Relaxed crystal structures

Sr2MgPt2 (Immm), relaxed in r2SCAN:
{"group": "Immm", "cell": {"a": 4.401, "b": 5.948, "c": 9.422}, "sites": [["Sr", "4i", 0, 0, 0.3018], ["Mg", "2b", 0, 0.5, 0.5], ["Pt", "4g", 0, 0.2639, 0]]}

SrAl3Ge (P4/mmm), relaxed in r2SCAN:
{"group": "P4/mmm", "cell": {"a": 4.361, "c": 11.484}, "sites": [["Sr", "1a", 0, 0, 0], ["Sr", "1d", 0.5, 0.5, 0.5], ["Ge", "2h", 0.5, 0.5, 0.1257], ["Al", "4i", 0, 0.5, 0.2569], ["Al", "2g", 0, 0, 0.3857]]}

SrAgAlGe2 (I-4m2), relaxed in r2SCAN:
{"group": "I-4m2", "cell": {"a": 4.375, "c": 11.17}, "sites": [["Sr", "2a", 0, 0, 0], ["Ag", "2c", 0, 0.5, 0.25], ["Al", "2d", 0, 0.5, 0.75], ["Ge", "4e", 0, 0, 0.3842]]}

Sr3Al10Si2 (I4/mmm), relaxed in r2SCAN:
{"group": "I4/mmm", "cell": {"a": 4.455, "c": 32.6}, "sites": [["Sr", "2a", 0, 0, 0], ["Sr", "4e", 0, 0, 0.3338], ["Si", "4e", 0, 0, 0.4621], ["Al", "8g", 0, 0.5, 0.08], ["Al", "4e", 0, 0, 0.1238], ["Al", "4e", 0, 0, 0.2046], ["Al", "4d", 0, 0.5, 0.25]]}

BaSr5Al20Si4 (P4/mmm), relaxed in r2SCAN:
{"group": "P4/mmm", "cell": {"a": 4.456, "c": 32.916}, "sites": [["Ba", "1a", 0, 0, 0], ["Si", "2h", 0.5, 0.5, 0.0416], ["Al", "4i", 0, 0.5, 0.0838], ["Al", "2g", 0, 0, 0.1274], ["Sr", "2h", 0.5, 0.5, 0.1681], ["Al", "2g", 0, 0, 0.207], ["Al", "4i", 0, 0.5, 0.2521], ["Al", "2h", 0.5, 0.5, 0.2973], ["Sr", "2g", 0, 0, 0.3354], ["Al", "2h", 0.5, 0.5, 0.3774], ["Al", "4i", 0, 0.5, 0.4207], ["Si", "2g", 0, 0, 0.4625], ["Sr", "1d", 0.5, 0.5, 0.5]]}

Sr2Al7Ge (P4/mmm), relaxed in r2SCAN:
{"group": "P4/mmm", "cell": {"a": 4.414, "c": 22.599}, "sites": [["Sr", "1a", 0, 0, 0], ["Ge", "2h", 0.5, 0.5, 0.0631], ["Al", "4i", 0, 0.5, 0.1286], ["Al", "2g", 0, 0, 0.1929], ["Sr", "2h", 0.5, 0.5, 0.2513], ["Al", "2g", 0, 0, 0.3088], ["Al", "4i", 0, 0.5, 0.3755], ["Al", "2h", 0.5, 0.5, 0.442], ["Sr", "1b", 0, 0, 0.5]]}

Sr3Al10Si2 (C2/m), relaxed in r2SCAN:
{"group": "C2/m", "cell": {"a": 10.82, "b": 6.322, "c": 10.883, "beta": 119.62}, "sites": [["Sr", "2a", 0, 0, 0], ["Sr", "4i", 0.3359, 0, 0.668], ["Al", "4i", 0.3813, 0, 0.003], ["Al", "4i", 0.7151, 0, 0.664], ["Si", "4i", 0.951, 0, 0.6624], ["Al", "8j", 0.3367, 0.2571, 0.1716], ["Al", "4h", 0, 0.245, 0.5]]}
